Relaxed point defects in N7Mg3Li15 (P3m1)

Each is one defect in a periodic cell, named by the atoms that it adds and removes. Nearby atoms may have rearranged, and its site needn't be the most stable one. Unless it was free, the lattice is the bulk crystal's, which may come from another functional.

Mg in place of one Li atom (Li104Mg22N49, charge +1), relaxed in r2SCAN:
175
Lattice="-7.0546 -6.1095 0 -8.8182 3.0547 0 0 0 -21.1854" pbc="T T T"
Mg -10.526 -4.083 -20.716
Mg -7.032 -4.087 -20.707
Mg -1.799 -1.06 -20.714
Mg -12.368 -1.031 -20.709
Mg -8.818 -1.016 -20.662
Mg -5.309 -0.967 -20.715
Mg -7.054 2.064 -20.707
Mg -12.265 -3.095 -19.031
Mg -8.779 -3.067 -18.957
Mg -5.296 -2.965 -19.034
Mg -0.077 -0.056 -19.034
Mg -10.608 -0.03 -18.957
Mg -7.069 0.035 -18.957
Mg -3.529 -0.002 -18.984
N -10.542 -4.084 -18.465
N -5.306 -0.98 -18.464
N -1.796 -1.049 -18.464
N -6.992 -4.115 -18.443
N -12.41 -1.051 -18.446
N -8.82 -1.022 -18.448
N -7.053 2.107 -18.444
Li -8.832 -5.125 -17.484
Li -10.55 -2.079 -17.472
Mg -14.107 -2.037 -17.527
Li -7.033 -1.99 -17.472
Li -3.551 -2.005 -17.483
Li -8.871 1.013 -17.472
Li -5.256 1.026 -17.483
Li -10.553 -4.09 -16.355
Li -8.816 -1.019 -16.352
Li -5.293 -0.985 -16.355
Li -1.791 -1.035 -16.354
Li -7.175 -4 -16.304
Li -12.218 -0.95 -16.306
Li -7.06 1.894 -16.304
N -8.826 -5.074 -15.459
N -14.11 -2.035 -15.492
N -10.587 -2.017 -15.45
N -7.065 -2.049 -15.45
N -3.508 -2.035 -15.459
N -8.799 1.018 -15.451
N -5.3 1.006 -15.459
Mg -12.34 -3.061 -14.872
Mg -5.285 -3.042 -14.871
Mg -0.012 0.003 -14.869
Mg -8.85 -3.032 -14.809
Mg -10.547 0.02 -14.809
Mg -7.056 -0.035 -14.807
Mg -3.528 0.003 -14.84
Li -8.813 -5.09 -13.46
Li -14.108 -2.035 -13.479
Li -3.529 -2.04 -13.46
Li -5.291 1.025 -13.46
Li -7.043 -2.075 -13.448
Li -10.621 -2.026 -13.448
Li -8.788 1.049 -13.448
N -15.868 -3.052 -12.559
N -5.295 -3.058 -12.559
N -12.35 -3.047 -12.56
Li -10.583 -4.069 -12.524
Li -7.055 -4.079 -12.515
N -8.823 -3.053 -12.536
Li -12.352 -1.01 -12.514
Li -8.817 -1.015 -12.536
Li -5.29 -1.018 -12.526
Li -1.76 -1.015 -12.526
N -10.582 0.005 -12.537
N -7.053 -0.001 -12.536
N -3.528 0.002 -12.54
Li -7.045 2.043 -12.514
Li -8.828 -5.089 -11.374
Li -14.109 -2.036 -11.384
Li -10.567 -2.035 -11.369
Li -7.062 -2.026 -11.369
Li -3.518 -2.028 -11.373
Li -8.822 1.005 -11.369
Li -5.286 1.005 -11.373
Li -12.346 -3.054 -10.446
Li -8.816 -3.057 -10.432
Li -5.291 -3.055 -10.445
Li -10.584 -0.001 -10.433
Li -7.054 0.004 -10.432
Li -3.526 0 -10.433
Li 0 0 -10.445
N -8.815 -5.094 -9.378
N -14.106 -2.039 -9.385
N -10.579 -2.039 -9.374
N -7.051 -2.039 -9.374
N -3.524 -2.038 -9.377
N -8.815 1.016 -9.374
N -5.288 1.016 -9.377
Li -10.582 -4.076 -9.342
Li -7.053 -4.077 -9.344
Li -12.347 -1.021 -9.344
Li -8.818 -1.021 -9.34
Li -5.291 -1.022 -9.342
Li -1.763 -1.022 -9.342
Li -7.054 2.035 -9.344
Li -12.345 -3.056 -8.275
Li -8.819 -3.056 -8.266
Li -5.293 -3.054 -8.274
Li -10.583 -0.002 -8.266
Li -7.056 0 -8.266
Li -3.529 -0.001 -8.27
Li -0.002 -0.002 -8.274
Li -8.818 -5.095 -7.298
Li -14.108 -2.038 -7.303
Li -10.583 -2.04 -7.295
Li -7.052 -2.039 -7.296
Li -3.529 -2.037 -7.298
Li -8.819 1.019 -7.296
Li -5.289 1.019 -7.298
Li -10.583 -4.072 -6.217
Li -7.055 -4.071 -6.22
N -12.35 -3.054 -6.243
N -8.822 -3.054 -6.235
N -5.294 -3.054 -6.242
Li -12.346 -1.017 -6.22
Li -8.819 -1.017 -6.218
Li -5.291 -1.018 -6.219
Li -1.764 -1.017 -6.218
N -10.586 0 -6.235
N -7.059 0 -6.235
N -3.531 0 -6.242
N -0.004 0.001 -6.243
Li -7.056 2.038 -6.22
Li -8.817 -5.088 -5.138
Li -14.109 -2.038 -5.142
Li -10.579 -2.038 -5.134
Li -7.056 -2.036 -5.135
Li -3.524 -2.041 -5.138
Li -8.819 1.013 -5.135
Li -5.296 1.014 -5.138
Li -12.347 -3.058 -4.185
Li -8.816 -3.05 -4.173
Li -5.291 -3.055 -4.185
Li -10.58 -0.007 -4.174
Li -7.063 -0.002 -4.173
Li -3.529 -0.001 -4.185
Li -0.003 -0.002 -4.185
N -8.813 -5.101 -3.096
Li -10.576 -4.08 -3.091
Li -7.057 -4.085 -3.087
N -14.107 -2.04 -3.098
N -10.581 -2.041 -3.086
N -7.052 -2.041 -3.086
N -3.531 -2.039 -3.096
Li -12.351 -1.017 -3.087
Li -8.819 -1.023 -3.07
Li -5.294 -1.016 -3.091
Li -1.77 -1.028 -3.091
N -8.816 1.016 -3.086
N -5.285 1.019 -3.096
Li -7.048 2.033 -3.087
Li -12.316 -3.046 -2.051
Li -5.317 -3.037 -2.051
Li -8.824 3.021 -2.051
Li -8.814 -3.066 -2.029
Li -10.591 0 -2.029
Li -7.05 0.006 -2.028
Li -3.528 -0.003 -2.047
Li -8.795 -5.123 -1.007
Li -14.108 -2.04 -1.045
Li -10.575 -2.026 -0.982
Li -7.069 -2.039 -0.98
Li -3.564 -2.046 -1.007
Li -8.809 1.003 -0.979
Li -5.275 1.05 -1.008
N -12.321 -3.068 -0.029
N -8.781 -3.053 -0.01
N -5.291 -3.03 -0.03
N -10.599 -0.031 -0.011
N -7.071 0.03 -0.011
N -3.526 -0.001 -0.038
N -0.02 -0.013 -0.03
